Relaxed structures: amorphous SiO2/HfO2 with an oxide layer of 75% Al and 25% Yb

Each slab has the added oxide between SiO2 below and HfO2 above. Learned potentials melted, quenched and relaxed it. DFT then relaxed only its middle, for up to 12 steps.

A slab (Al6Hf24O108Si24Yb2), relaxed in r2SCAN:
164
Lattice="10.5 0 0 0 10.5 0 0 0 29" pbc="T T F"
O 8.869 8.301 5.389
O 10.175 5.834 5.511
O 0.759 0.532 5.647
O 6.502 7.397 5.637
O 6.655 10.052 5.64
O 0.396 3.266 5.692
O 6.299 2.237 5.776
O 8.28 4 5.791
O 0.887 8.255 5.951
Si 7.415 8.677 6.034
Si 10.03 7.358 6.077
Si 9.808 4.388 6.185
O 5.803 4.938 6.189
Si 6.811 3.659 6.383
Si 0.844 1.93 6.497
Si 6.358 0.833 6.621
Si 0.954 9.727 6.633
Si 6.037 6.415 6.832
O 2.39 1.992 7.061
O 4.859 0.7 7.337
O 2.43 9.941 7.301
O 7.738 0.859 7.519
O 4.779 7.23 7.474
O 9.678 7.114 7.641
O 10.222 1.77 7.697
O 7.6 8.695 7.676
O 10.159 9.803 7.655
Si 3.263 0.778 7.771
O 9.866 4.404 7.8
O 6.827 3.411 7.979
O 7.197 6.24 7.991
Si 9.21 0.554 8.166
Si 8.287 7.394 8.409
O 2.878 5.903 8.541
O 4.265 3.652 8.798
Si 3.914 7.117 8.817
O 1.424 3.819 9.144
Si 5.857 3.244 9.252
Si 2.908 4.456 9.294
Si 0.003 4.638 9.261
O 3.205 8.437 9.348
O 2.855 0.505 9.387
O 8.771 0.616 9.732
O 6.154 1.716 9.8
O 0.387 6.139 9.781
O 8.803 7.731 9.88
O 5.044 6.897 10.031
O 0.836 8.819 10.171
Si 2.368 9.569 10.168
O 9.362 4.121 10.307
O 6.603 4.203 10.354
Si 10.359 7.536 10.464
Si 7.456 1.08 10.619
O 3.058 4.684 10.857
Si 7.999 3.883 11.162
O 6.999 10.334 11.501
O 7.96 2.315 11.579
Si 5.492 6.953 11.582
O 2.684 9.786 11.728
O 7.111 7.348 11.902
O 10.02 7.233 12.024
Si 3.816 4.519 12.245
O 5.087 5.53 12.176
O 4.34 2.966 12.409
O 5.028 8.348 12.38
O 8.012 4.871 12.462
Al 6.719 9.021 12.528
Al 8.569 6.548 12.665
O 2.802 4.951 13.384
Yb 3.619 9.571 13.542
Si 4.651 2.32 13.888
O 5.211 0.725 13.953
O 7.241 9.31 14.197
O 5.919 3.165 14.415
O 5.72 6.242 14.412
O 8.337 6.678 14.402
Hf 7.049 4.768 14.635
O 3.239 2.365 14.7
O 8.852 3.882 14.846
Yb 1.903 4.037 14.94
Al 6.744 0.363 15.005
O 0.333 2.075 15.1
O 8.148 1.335 15.306
Al 8.059 8.122 15.38
O 4.173 8.373 15.407
O 2.698 10.28 15.385
Si 9.27 2.482 15.535
Hf 4.748 6.572 16.002
O 3.038 5.411 16.166
O 9.341 8.894 16.226
Hf 1.771 1.226 16.322
O 6.176 4.899 16.479
O 5.897 10.299 16.488
Al 4.078 9.831 16.555
O 6.801 7.862 16.677
O 2.08 3.112 16.887
O 9.451 2.914 17.104
O 3.559 0.814 17.549
O 0.444 0.381 17.736
Si 6.41 9.108 17.738
Al 9.556 9.55 17.802
O 0.806 5.695 17.997
O 4.696 8.888 18.006
Hf 2.637 4.632 18.1
O 4.463 6.043 18.109
O 7.802 10.113 18.155
O 8.017 5.278 18.31
Hf 6.048 4.478 18.387
Hf 9.831 4.22 18.525
O 6.625 2.61 18.642
O 4.186 3.447 18.835
O 9.68 8.09 18.941
O 1.175 3.39 19.147
O 6.513 8.183 19.232
Hf 4.298 1.499 19.304
O 2.498 8.201 19.36
Hf 7.801 1.274 19.503
Hf 7.997 6.854 19.541
Hf 0.922 7.029 19.527
Hf 4.308 7.411 19.529
Hf 0.649 1.523 19.559
O 9.31 2.704 19.701
O 9.583 0.25 20.015
O 5.947 0.483 19.997
O 2.54 0.796 20.002
O 2.607 5.732 19.974
O 6.159 5.717 20.033
O 9.712 5.725 20.091
O 0.819 1.647 21.628
O 4.322 1.642 21.627
O 7.827 1.645 21.631
O 0.822 6.897 21.64
O 4.324 6.892 21.637
O 7.83 6.894 21.636
O 0.826 4.37 21.836
O 4.322 4.366 21.825
O 7.827 4.369 21.831
O 0.826 9.617 21.828
O 4.327 9.615 21.822
O 7.83 9.617 21.825
Hf 2.577 0.232 22.107
Hf 6.078 0.233 22.111
Hf 9.578 0.236 22.114
Hf 2.575 5.484 22.123
Hf 6.075 5.483 22.117
Hf 9.576 5.486 22.124
Hf 0.824 2.894 23.218
Hf 4.323 2.894 23.213
Hf 7.825 2.897 23.218
Hf 4.328 8.148 23.217
Hf 7.829 8.149 23.218
Hf 0.827 8.15 23.223
O 2.572 1.601 23.578
O 6.074 1.601 23.584
O 9.574 1.604 23.588
O 6.071 4.043 23.64
O 9.574 4.045 23.65
O 2.577 6.855 23.594
O 6.08 6.853 23.588
O 9.576 6.856 23.598
O 2.58 9.298 23.641
O 6.078 9.295 23.639
O 9.578 9.3 23.645
O 2.576 4.043 23.65

A slab (Al6Hf24O108Si24Yb2), relaxed in r2SCAN:
164
Lattice="10.5 0 0 0 10.5 0 0 0 28" pbc="T T F"
O 4.819 0.511 5.047
O 2.461 5.691 5.21
O 5.513 8.206 5.199
O 1.726 8.403 5.314
O 7.354 10.024 5.315
O 10.147 10.12 5.287
O 2.208 0.648 5.375
O 3.628 3.132 5.401
O 5.112 5.533 5.387
O 7.657 6.452 5.352
O 10.402 6.494 5.581
Si 5.764 9.775 5.642
Si 3.611 1.467 5.723
Si 3.704 4.766 5.813
Si 6.106 6.777 5.791
Si 1.471 6.856 5.848
Si 1.202 9.896 5.794
Si 8.765 9.824 6.131
Si 8.962 6.721 6.323
O 8.879 8.307 6.728
O 5.441 9.821 7.249
O 8.666 0.412 7.321
O 3.866 1.414 7.324
O 3.632 4.993 7.434
O 6.324 6.992 7.396
O 1.096 9.805 7.398
O 8.414 3.063 7.469
O 1.766 6.825 7.457
O 8.94 5.704 7.602
Si 5.03 0.634 8.141
Si 7.987 1.631 8.118
O 6.371 1.542 8.191
Si 3.048 6.274 8.279
Si 8.961 4.293 8.399
O 4.09 7.516 8.477
O 0.04 3.918 8.76
Si 5.692 7.466 8.85
O 0.789 1.31 8.981
Si 1.018 10.226 8.96
O 4.439 0.684 9.634
O 8.559 1.595 9.591
O 2.91 5.58 9.715
O 6.094 8.785 9.694
O 2.324 9.513 9.673
Si 0.629 2.736 9.756
O 2.228 3.037 9.775
O 8.044 4.361 9.778
O 6.05 6.187 9.854
O 10.355 9.712 10.01
O 4.73 3.356 10.274
Si 3.255 4.102 10.301
Si 7.291 5.534 10.649
Si 4.827 1.766 10.797
O 8.414 6.656 10.958
O 10.459 2.767 11.235
Si 2.693 9.101 11.206
Al 5.86 9.634 11.238
O 6.229 1.052 11.317
Yb 8.239 2.251 11.47
Si 10.398 9.907 11.621
O 2.334 7.614 11.663
O 4.144 9.543 11.693
O 2.742 4.545 11.799
O 3.767 1.817 11.988
O 6.84 4.686 12.003
O 1.589 10.206 12.056
O 0.128 5.914 12.222
Al 1.837 6.06 12.201
Si 9.429 6.968 12.203
O 10.025 8.472 12.209
O 9.541 0.571 12.311
O 6.809 8.899 12.508
Al 2.795 0.884 13.041
Al 3.084 3.813 13.364
O 8.511 2.862 13.534
Si 6.071 4.981 13.471
O 5.859 6.6 13.484
O 8.447 6.94 13.493
O 4.735 4.12 13.593
Si 7.017 7.748 13.604
Yb 10.437 2.134 13.675
O 2.065 2.427 13.703
O 2.324 5.469 13.928
O 3.32 0.045 14.383
O 6.876 4.565 14.815
O 3.562 7.614 15.039
Al 8.304 3.569 15.114
Si 2.346 6.587 15.108
O 0.982 7.461 15.123
O 7.122 8.388 15.115
O 10.202 0.661 15.206
O 7.176 0.87 15.494
O 10.059 3.765 15.533
Al 3.51 9.291 15.454
Hf 8.395 9.926 15.755
O 2.21 5.824 16.605
O 7.633 3.125 16.702
O 2.199 9.519 16.72
O 4.796 9.535 16.657
O 4.898 2.584 16.823
O 1.798 2.555 16.916
O 4.88 6.077 16.874
O 7.359 6.079 16.855
Hf 0.786 0.713 16.953
O 10.006 9.345 17.008
Hf 5.964 0.763 17.112
Hf 5.961 4.373 17.065
Hf 0.743 7.899 17.052
Hf 0.628 4.352 17.157
Hf 6.18 7.785 17.213
O 7.266 9.58 17.315
O 10.181 6.307 17.468
O 9.777 1.352 17.898
Hf 3.347 2.57 18.331
Hf 3.46 6.039 18.39
O 4.364 0.784 18.524
Hf 8.416 2.551 18.475
O 9.696 4.148 18.486
Hf 8.459 5.923 18.465
Hf 3.379 9.554 18.473
O 4.465 4.287 18.569
O 4.518 7.848 18.57
O 1.933 7.769 18.74
O 1.872 0.651 18.788
O 6.96 1.208 18.777
O 1.963 4.371 18.793
O 7.107 4.35 18.854
O 7.212 7.515 18.889
O 3.088 2.541 20.497
O 8.34 2.541 20.515
O 3.083 6.039 20.496
O 8.336 6.045 20.514
O 3.089 9.554 20.498
O 8.344 9.551 20.515
O 0.558 2.541 20.701
O 5.814 2.543 20.707
O 0.555 6.04 20.698
O 5.81 6.045 20.701
O 0.561 9.543 20.703
O 5.816 9.546 20.706
Hf 1.675 0.793 20.983
Hf 6.93 0.794 21
Hf 1.672 4.291 20.981
Hf 6.926 4.294 20.997
Hf 1.67 7.792 20.979
Hf 6.925 7.794 20.998
Hf 4.335 2.542 22.088
Hf 9.592 2.539 22.098
Hf 4.334 6.042 22.085
Hf 9.59 6.039 22.097
Hf 4.338 9.546 22.086
Hf 9.594 9.541 22.098
O 3.041 7.795 22.448
O 0.242 0.79 22.518
O 3.044 0.798 22.459
O 5.484 0.793 22.52
O 8.299 0.793 22.476
O 0.237 4.29 22.515
O 3.041 4.294 22.454
O 5.481 4.296 22.515
O 8.294 4.292 22.471
O 0.237 7.787 22.513
O 5.48 7.793 22.516
O 8.295 7.794 22.471

A slab (Al6Hf24O108Si24Yb2), relaxed in r2SCAN:
164
Lattice="10.5 0 0 0 10.5 0 0 0 29" pbc="T T F"
O 3.666 2.724 5.542
O 3.032 5.545 5.465
O 1.016 7.548 5.499
O 10.329 9.98 5.69
O 8.821 7.913 5.766
O 4.324 0.111 5.926
O 6.169 8.656 5.89
O 1.853 0.997 6.073
O 6.963 6.157 6.13
Si 2.386 6.914 6.147
O 3.54 8.05 6.127
O 9.912 2.078 6.186
Si 3.625 4.202 6.231
Si 10.304 8.427 6.168
Si 3.38 1.358 6.393
Si 7.364 7.682 6.433
Si 0.332 0.782 6.508
Si 4.714 9.126 6.471
O 7.902 3.769 6.618
O 5.187 4.408 6.599
O 10.488 4.592 6.91
Si 6.7 4.818 6.976
Si 9.413 3.357 7.054
O 2.556 3.998 7.455
O 1.871 6.428 7.63
O 10.494 8.426 7.798
Si 1.29 4.928 7.866
O 3.558 1.579 8
O 7.48 7.823 8.033
O 0.295 0.471 8.112
O 4.841 9.188 8.072
O 9.469 2.91 8.614
O 6.757 5.049 8.587
Si 10.331 9.633 8.888
O 4.723 3.605 9.214
O 8.769 9.812 9.27
Si 4.114 2.103 9.44
O 0.929 4.479 9.371
Si 7.704 8.588 9.44
Si 4.986 9.806 9.553
O 5.199 0.911 9.735
Si 10.339 3.354 9.892
Si 5.947 4.483 9.876
O 6.332 9.114 10.123
O 0.848 9.352 10.071
O 3.608 9.409 10.298
O 8.433 7.619 10.481
O 0.601 2.055 10.577
O 5.446 5.783 10.711
O 3.117 2.135 10.759
O 6.785 3.564 10.96
Si 2.165 9.29 10.981
O 9.535 4.01 11.074
Si 1.79 1.657 11.605
O 2.1 7.855 11.678
O 1.98 0.078 11.977
O 10.114 6.577 12.048
Si 8.646 7.311 12.041
Si 5.804 6.088 12.28
O 7.421 6.347 12.454
Si 6.778 3.494 12.601
Si 1.157 6.902 12.561
Yb 0.065 4.193 12.801
O 1.726 5.427 12.769
O 4.96 7.32 12.82
O 6.454 2.018 13.124
O 1.298 2.248 13.111
O 5.69 4.63 13.055
O 8.658 8.521 13.108
O 8.216 3.901 13.409
O 0.963 7.702 13.953
Al 6.165 1.014 14.468
Yb 4.626 8.306 14.543
O 4.742 0.007 14.618
O 9.941 5.393 14.631
Al 8.27 8.636 14.774
Si 8.573 4.509 14.902
O 7.562 10.477 14.993
Hf 1.183 1.329 15.149
O 6.722 8.07 15.319
O 9.929 0.441 15.458
O 7.444 5.332 15.627
O 4.874 6.404 15.568
Hf 0.709 6.706 15.573
O 2.846 2.388 15.693
O 9.167 3.27 15.732
O 2.708 7.757 15.793
O 2.34 10.418 15.818
O 5.655 1.969 15.903
O 9.527 7.964 15.956
Al 3.994 0.926 16.05
O 2.097 5.203 16.132
Si 8.531 0.406 16.235
Al 6.45 6.602 16.219
Al 3.467 6.203 16.478
O 0.677 2.09 16.992
O 7.972 1.581 17.216
Hf 2.343 3.347 17.447
Hf 2.469 8.974 17.408
O 8.414 9.737 17.424
O 4.239 10.065 17.379
O 4.287 4.568 17.528
Hf 5.888 3.036 17.557
Hf 9.458 3.171 17.739
O 0.898 7.331 17.689
Al 9.775 8.495 17.744
O 4.052 2.055 17.836
O 0.486 4.487 17.771
O 0.625 9.775 17.763
O 7.651 4.097 17.911
O 6.33 6.593 18.008
O 3.555 7.219 18.083
O 9.202 7.049 18.763
Hf 7.831 0.415 19.127
Hf 4.44 0.534 19.149
O 6.187 1.786 19.067
Hf 7.701 5.698 19.149
Hf 0.528 5.883 19.123
Hf 0.729 0.729 19.19
O 9.474 1.781 19.221
O 1.971 2.227 19.155
Hf 4.337 5.784 19.155
O 2.465 5.02 19.519
O 2.589 9.943 19.517
O 6.057 9.862 19.64
O 9.457 4.625 19.668
O 5.944 4.659 19.716
O 9.46 9.769 19.715
O 0.728 0.564 21.272
O 4.236 0.566 21.267
O 7.739 0.56 21.276
O 0.725 5.811 21.272
O 4.234 5.811 21.269
O 7.73 5.81 21.272
O 0.729 3.287 21.461
O 4.232 3.29 21.462
O 7.729 3.283 21.461
O 0.733 8.539 21.464
O 4.237 8.541 21.452
O 7.739 8.536 21.464
Hf 2.48 4.407 21.754
Hf 5.983 4.407 21.756
Hf 9.478 4.406 21.754
Hf 2.486 9.659 21.75
Hf 5.99 9.659 21.75
Hf 9.486 9.659 21.761
Hf 4.233 7.076 22.846
Hf 0.731 1.823 22.853
Hf 4.233 1.824 22.851
Hf 7.731 1.822 22.857
Hf 0.73 7.073 22.853
Hf 7.732 7.071 22.854
O 2.487 0.534 23.218
O 5.984 0.535 23.22
O 9.486 0.534 23.233
O 2.481 5.787 23.218
O 5.983 5.785 23.224
O 9.48 5.782 23.224
O 2.481 2.975 23.281
O 5.981 2.976 23.285
O 9.48 2.974 23.282
O 2.486 8.226 23.275
O 5.981 8.226 23.276
O 9.483 8.224 23.289

A slab (Al6Hf24O108Si24Yb2), relaxed in r2SCAN:
164
Lattice="10.5 0 0 0 10.5 0 0 0 29" pbc="T T F"
O 9.397 2.346 5.41
O 0.727 4.237 5.444
O 8.346 4.826 5.417
Si 9.644 3.925 5.812
O 1.41 1.772 5.88
O 10.32 10.194 5.901
O 6.551 6.678 6.024
O 3.377 3.662 6.088
Si 10.37 1.303 6.196
Si 1.814 3.294 6.29
O 2.364 9.515 6.405
Si 7.235 5.285 6.534
O 4.699 8.564 6.629
O 6.019 4.172 6.679
O 4.219 6.012 6.949
Si 0.819 9.331 6.856
Si 5.361 7.169 7.016
Si 4.443 4.417 7.072
O 0.429 7.787 7.184
O 9.6 4.135 7.399
Si 3.451 9.07 7.533
O 9.992 1.498 7.778
O 1.483 3.366 7.888
O 7.773 5.666 8.043
O 2.749 7.837 8.371
O 0.869 9.965 8.356
Si 0.24 4.218 8.518
Si 1.226 7.245 8.533
O 5.928 7.349 8.544
O 4.053 10.207 8.536
O 4.112 3.984 8.596
O 0.948 5.666 8.629
Si 10.428 0.563 9.031
Si 6.938 6.3 9.279
O 8.946 0.204 9.691
O 0.626 7.869 9.906
O 10.489 3.675 10.015
O 6.073 5.142 10.035
O 6.134 0.079 10.094
O 0.948 1.227 10.063
Si 4.487 4.649 10.059
Si 4.565 10.104 10.082
O 3.659 6.056 10.267
O 7.97 7.085 10.255
Si 7.637 0.395 10.659
O 4.376 8.608 10.709
O 3.513 0.519 10.911
Si 1.927 0.763 11.272
O 7.591 1.915 11.306
O 4.121 3.666 11.258
Si 3.742 7.263 11.335
Si 0.893 8.3 11.434
O 9.612 5.452 11.469
Si 0.008 4.115 11.585
Si 8.787 6.816 11.629
O 1.216 9.843 11.716
O 2.204 7.446 11.943
O 7.92 9.913 11.911
O 9.963 7.885 12.149
O 1.908 1.959 12.3
O 1.407 4.439 12.407
O 9.656 3.053 12.479
Al 3.056 3.284 12.581
O 4.655 6.808 12.593
Si 8.157 2.51 12.706
O 7.76 6.745 12.851
O 7.289 3.632 13.519
Si 7.635 10.198 13.484
O 6.039 10.317 13.698
O 8.114 1.294 13.844
O 3.828 2.143 13.916
O 3.605 4.744 13.906
O 3.209 9.683 13.922
Si 4.418 6.199 14.069
Al 4.453 0.393 14.211
Yb 1.432 5.681 14.244
O 9.821 5.898 14.264
O 8.613 9.243 14.308
Hf 7.818 5.467 14.399
Al 9.548 7.754 14.462
O 0.884 7.958 14.451
O 3.167 7.094 14.74
Si 2.394 8.607 14.8
O 5.834 6.261 14.885
Yb 6.793 2.469 15.58
Hf 3.526 3.012 15.733
O 8.211 7.077 15.664
O 4.967 1.025 15.833
O 2.006 4.489 16.031
O 5.227 3.734 16.11
O 8.019 4.239 16.065
Al 6.606 7.726 16.195
O 5.086 8.645 16.151
O 2.159 9.279 16.222
O 7.309 9.307 16.91
O 2.768 1.78 17.207
Hf 5.392 10.132 17.324
O 7.155 1.333 17.457
O 10.369 1.03 17.629
O 10.301 9.01 17.599
O 10.365 6.019 17.718
O 6.629 6.625 17.67
Hf 8.353 5.264 17.781
O 3.579 6.577 17.791
Hf 1.589 10.22 17.809
Hf 1.95 5.252 17.978
Hf 8.711 10.186 17.976
Al 5.128 5.444 18.229
O 3.602 9.945 18.304
O 3.784 4.174 18.385
O 6.505 4.269 18.517
O 8.894 3.55 18.723
O 1.415 3.577 18.939
Hf 10.401 2.313 19.144
Hf 3.255 2.356 19.055
Hf 7.006 2.471 19.131
Hf 10.366 7.597 19.092
O 5.625 8.839 19.06
Hf 3.673 8.053 19.187
O 1.655 8.727 19.197
O 8.47 8.745 19.311
O 5.153 1.6 19.403
Al 6.939 7.625 19.405
O 1.643 1.084 19.606
O 8.624 1.095 19.623
O 8.479 6.337 19.587
O 1.557 6.305 19.656
O 5.203 6.437 19.723
O 3.387 2.315 21.241
O 6.887 2.317 21.242
O 10.381 2.319 21.244
O 3.386 7.567 21.253
O 6.888 7.569 21.255
O 10.379 7.571 21.256
O 3.389 5.042 21.445
O 6.89 5.042 21.447
O 10.389 5.044 21.449
O 3.388 10.288 21.439
O 6.889 10.289 21.442
O 10.388 10.291 21.442
Hf 1.638 0.904 21.725
Hf 5.14 0.903 21.725
Hf 8.638 0.907 21.727
Hf 1.639 6.157 21.739
Hf 5.141 6.155 21.738
Hf 8.638 6.16 21.742
Hf 3.389 3.566 22.828
Hf 6.89 3.566 22.83
Hf 10.389 3.568 22.831
Hf 3.388 8.822 22.834
Hf 6.889 8.821 22.836
Hf 10.387 8.823 22.837
O 1.638 2.274 23.195
O 5.138 2.273 23.197
O 8.637 2.274 23.202
O 1.636 7.527 23.209
O 5.138 7.526 23.21
O 8.636 7.527 23.217
O 1.642 4.714 23.262
O 5.139 4.713 23.26
O 8.64 4.715 23.263
O 1.64 9.969 23.256
O 5.137 9.969 23.257
O 8.639 9.971 23.259

A slab (Al6Hf24O108Si24Yb2), relaxed in r2SCAN:
164
Lattice="10.5 0 0 0 10.5 0 0 0 29" pbc="T T F"
O 9.19 0.723 5.377
O 6.332 1.3 5.356
O 3.861 0.31 5.52
O 1.359 10.039 5.603
O 3.289 8.157 5.783
O 3.444 5.372 5.936
Si 7.74 1.018 6.131
Si 10.483 0.13 6.248
Si 4.929 1.329 6.21
Si 2.856 9.693 6.166
O 4.402 2.863 6.29
Si 3.821 6.833 6.562
O 5.456 6.79 6.58
O 7.414 4.981 6.849
O 1.947 3.514 6.935
Si 3.469 4.04 6.886
O 8.003 7.577 6.946
O 7.447 10.14 6.913
O 0.426 1.409 7.118
O 7.867 2.301 7.117
O 9.841 3.925 7.084
O 9.927 9.384 7.122
Si 6.879 6.454 7.274
Si 0.567 2.962 7.51
Si 8.284 3.799 7.545
Si 8.409 9.022 7.551
O 5.157 0.792 7.744
O 3.045 9.826 7.796
O 3.082 6.84 8.041
O 3.98 4.497 8.391
O 5.314 8.679 8.564
Si 4.472 10.071 8.569
O 6.716 6.516 8.893
O 0.556 2.949 9.128
O 8.104 3.951 9.137
O 8.279 9.181 9.143
Si 3.49 5.807 9.258
Si 5.749 7.565 9.673
O 4.327 10.38 10.142
O 4.538 6.64 10.184
O 2.409 1.449 10.326
O 2.474 5.256 10.359
Si 1.043 2.268 10.507
Si 7.787 3.72 10.694
Si 8.064 8.81 10.672
O 9.046 7.56 10.915
O 6.543 8.261 10.903
O 10.496 1.134 10.986
O 8.187 2.209 11.026
Si 3.02 0.126 11.08
O 2.137 9.311 11.343
O 6.307 3.865 11.412
O 8.647 4.866 11.452
O 0.455 6.022 11.616
O 8.331 10.117 11.555
Si 9.064 1.055 11.724
O 1.236 3.421 11.674
Si 9.4 6.249 11.742
Si 1.694 5.002 11.753
O 3.324 0.531 12.642
Si 6.109 3.669 13.019
O 2.346 5.355 13.18
O 9.294 1.356 13.274
O 8.997 6.637 13.281
Yb 1.929 9.382 13.426
O 10.277 9.373 13.505
O 6.819 2.352 13.64
O 4.569 3.562 13.567
O 6.662 4.968 13.868
Yb 3.201 1.824 14.287
Al 9.663 8.026 14.384
Al 7.995 5.814 14.487
O 1.373 0.69 14.694
Al 2.318 6.228 14.704
O 0.532 6.997 14.792
Hf 9.938 0.481 14.86
O 2.932 7.98 14.862
O 7.827 7.513 15.113
O 4.813 0.946 15.16
Al 4.611 4.253 15.229
O 4.152 5.909 15.338
Hf 6.55 1.597 15.412
O 7.419 10.219 15.454
O 9.145 5.026 15.617
O 8.883 2.044 15.82
O 3.217 3.344 15.822
O 9.679 9.121 15.905
Si 7.181 8.715 15.994
Al 0.059 6.011 16.139
Al 4.157 7.522 16.066
O 5.942 3.494 16.194
O 1.604 5.247 16.172
O 5.573 8.582 16.303
Hf 8.908 3.531 17.073
Hf 2.233 3.774 17.509
O 10.081 6.756 17.631
O 7.645 8.522 17.591
O 2.245 1.72 17.785
O 7.541 5.091 17.806
O 3.923 7.13 17.766
O 1.292 8.794 17.799
O 0.176 3.354 17.909
Hf 9.79 8.967 17.887
O 5.179 1.044 18.073
O 7.539 2.416 18.055
O 10.027 0.352 18.232
Hf 6.001 3.845 18.255
O 4.037 4.233 18.31
Hf 5.896 9.578 18.422
O 3.843 9.634 18.717
O 1.929 5.333 19.046
Si 2.313 9.138 18.959
Hf 3.566 1.224 19.199
O 7.298 0.142 19.311
Hf 0.521 1.654 19.298
Hf 3.819 6.117 19.364
Hf 7.553 6.509 19.376
Hf 0.24 6.291 19.511
O 5.804 5.475 19.578
O 1.881 0.026 19.745
Si 7.542 1.702 19.668
O 9.332 7.973 19.758
O 5.989 8.111 19.79
O 9.105 2.304 19.933
O 6.112 2.64 19.937
O 2.243 2.728 19.939
O 9.128 5.326 19.85
O 2.294 7.808 19.913
O 0.511 1.49 21.505
O 4.007 1.491 21.507
O 7.51 1.49 21.506
O 0.511 6.741 21.509
O 4.008 6.74 21.51
O 7.507 6.742 21.51
O 0.508 4.012 21.698
O 4.009 4.013 21.703
O 7.509 4.013 21.701
O 0.509 9.262 21.701
O 4.012 9.265 21.699
O 7.508 9.262 21.704
Hf 2.258 2.895 21.991
Hf 5.758 2.896 21.991
Hf 9.259 2.894 21.99
Hf 2.26 8.145 21.994
Hf 5.758 8.144 21.996
Hf 9.259 8.145 21.995
Hf 0.51 0.229 23.087
Hf 4.01 0.229 23.088
Hf 7.51 0.228 23.089
Hf 0.509 5.478 23.088
Hf 4.008 5.479 23.091
Hf 7.509 5.479 23.089
O 2.258 1.519 23.463
O 5.76 1.513 23.458
O 9.259 1.514 23.459
O 2.256 4.327 23.517
O 5.76 4.323 23.52
O 9.259 4.325 23.518
O 2.259 6.769 23.466
O 5.756 6.764 23.466
O 9.259 6.765 23.463
O 2.26 9.579 23.516
O 5.758 9.573 23.525
O 9.26 9.575 23.521

A slab (Al6Hf24O108Si24Yb2), relaxed in r2SCAN:
164
Lattice="10.5 0 0 0 10.5 0 0 0 29" pbc="T T F"
O 3.067 4.83 5.473
O 4.667 7.1 5.541
O 5.625 4.54 5.593
O 2.52 8.545 5.668
O 5.421 1.825 5.853
O 1.335 2.779 5.882
O 0.708 10.421 5.925
Si 4.436 5.567 5.987
O 0.04 7.7 6.002
O 4.965 9.688 5.985
O 9.241 5.176 6.113
Si 4.02 8.399 6.277
O 3.071 0.876 6.374
O 7.597 3.036 6.352
Si 1.106 8.886 6.385
Si 1.522 1.25 6.488
Si 5.995 3.208 6.457
Si 2.011 4.146 6.515
Si 4.64 0.647 6.619
Si 10.241 6.297 6.78
O 1.077 5.396 6.968
Si 8.636 4.002 7.082
O 4.352 5.691 7.607
O 9.753 3.099 7.823
O 2.792 3.655 7.868
O 3.855 8.33 7.907
O 1.115 1.322 8.033
O 5.402 3.393 7.982
O 1.316 8.785 8.012
O 5.012 0.699 8.203
O 7.817 4.798 8.239
O 9.558 6.74 8.2
Si 4.153 4.334 8.466
Si 10.461 2.067 8.841
Si 2.661 8.774 8.929
Si 8.626 5.834 9.168
O 2.965 10.302 9.35
O 9.787 0.747 9.637
Si 4.42 0.401 9.672
O 7.615 6.86 9.879
O 3.913 4.579 10.013
O 0.307 2.94 10.184
O 9.635 5.224 10.243
O 2.296 8.06 10.344
O 4.377 1.776 10.507
O 5.164 9.757 10.555
O 5.23 6.54 10.861
Si 10.26 0.036 11.042
Si 9.896 3.897 11.103
O 10.294 8.849 11.148
Si 6.785 6.814 11.253
O 1.392 0.034 11.434
Si 4.488 5.212 11.381
Si 1.433 8.872 11.477
O 8.529 3.376 11.729
Si 4.152 2.487 11.943
O 2.736 3.216 12.042
O 5.324 3.802 12.006
O 6.819 8.246 12.01
Si 5.842 9.569 12.02
O 6.831 0.336 12.15
O 7.112 5.595 12.199
O 9.426 0.673 12.261
O 0.353 4.457 12.373
O 3.459 5.705 12.512
Al 7.15 3.919 12.711
O 2.023 8.305 12.891
Al 2.239 4.556 13.027
Si 8.066 0.624 13.144
O 4.477 1.588 13.187
O 4.819 9.353 13.267
O 9.137 6.48 13.513
Si 10.182 5.323 13.668
O 7.73 2.071 13.789
O 1.157 6.026 13.901
O 8.15 9.942 14.233
Si 1.466 7.63 14.259
O 7.362 4.326 14.463
Yb 4.723 7.662 14.57
O 2.515 3.948 14.693
Hf 8.684 8.095 14.66
O 0.164 8.397 14.67
O 9.936 4.154 14.753
Yb 3.948 0.598 14.883
O 4.975 5.438 15.012
O 6.792 7.268 14.988
Al 8.385 3.041 15.155
O 2.105 1.353 15.403
Al 6.67 5.571 15.427
O 2.6 7.386 15.411
Al 4.083 4.045 15.541
O 9.733 1.921 15.647
Hf 1.009 2.899 15.732
O 4.917 2.473 15.833
O 4.73 9.242 16.039
O 8.969 7.469 16.476
O 7.622 2.767 16.913
O 0.947 4.591 17.127
O 3.649 4.69 17.13
O 7.183 5.296 17.127
O 7.493 0.325 17.322
Hf 2.218 6.37 17.349
O 10.351 10.14 17.269
Hf 5.87 1.586 17.377
O 3.945 0.657 17.474
Hf 9.349 1.312 17.524
O 0.904 2.049 17.66
Hf 8.068 6.921 18.032
Hf 4.612 9.115 17.994
O 0.926 7.538 18.095
O 3.677 7.462 18.084
Al 2.443 1.243 18.214
O 6.465 8.219 18.18
O 5.705 2.92 18.764
O 9.343 3.005 18.82
Hf 7.536 4.05 18.755
Hf 0.81 3.747 18.931
Hf 0.324 9.206 18.877
Hf 4.136 4.307 19.012
Hf 7.547 9.724 19.025
O 2.684 2.778 19.08
O 5.723 0.103 19.24
O 8.977 8.296 19.166
O 2.244 5.322 19.328
O 8.881 5.517 19.26
O 1.994 10.444 19.275
O 9.212 0.346 19.438
O 5.804 5.361 19.424
O 0.451 4.207 21.031
O 3.948 4.205 21.032
O 7.447 4.206 21.03
O 0.449 9.457 21.029
O 3.948 9.456 21.03
O 7.449 9.456 21.028
O 0.451 1.484 21.224
O 3.95 1.483 21.225
O 7.449 1.483 21.223
O 0.45 6.734 21.224
O 3.949 6.732 21.227
O 7.45 6.733 21.223
Hf 2.199 0.37 21.514
Hf 5.699 0.37 21.513
Hf 9.2 0.371 21.512
Hf 2.199 5.62 21.516
Hf 5.699 5.619 21.515
Hf 9.2 5.62 21.515
Hf 0.45 2.955 22.613
Hf 3.95 2.955 22.615
Hf 7.45 2.955 22.614
Hf 0.45 8.207 22.614
Hf 3.951 8.206 22.615
Hf 7.45 8.206 22.611
O 2.2 1.808 23.038
O 5.7 1.81 23.038
O 9.199 1.808 23.037
O 9.199 4.249 22.987
O 2.197 4.25 22.991
O 5.699 4.251 22.99
O 2.199 7.059 23.04
O 5.701 7.061 23.037
O 9.2 7.059 23.039
O 2.197 9.501 22.988
O 5.7 9.501 22.987
O 9.198 9.5 22.985
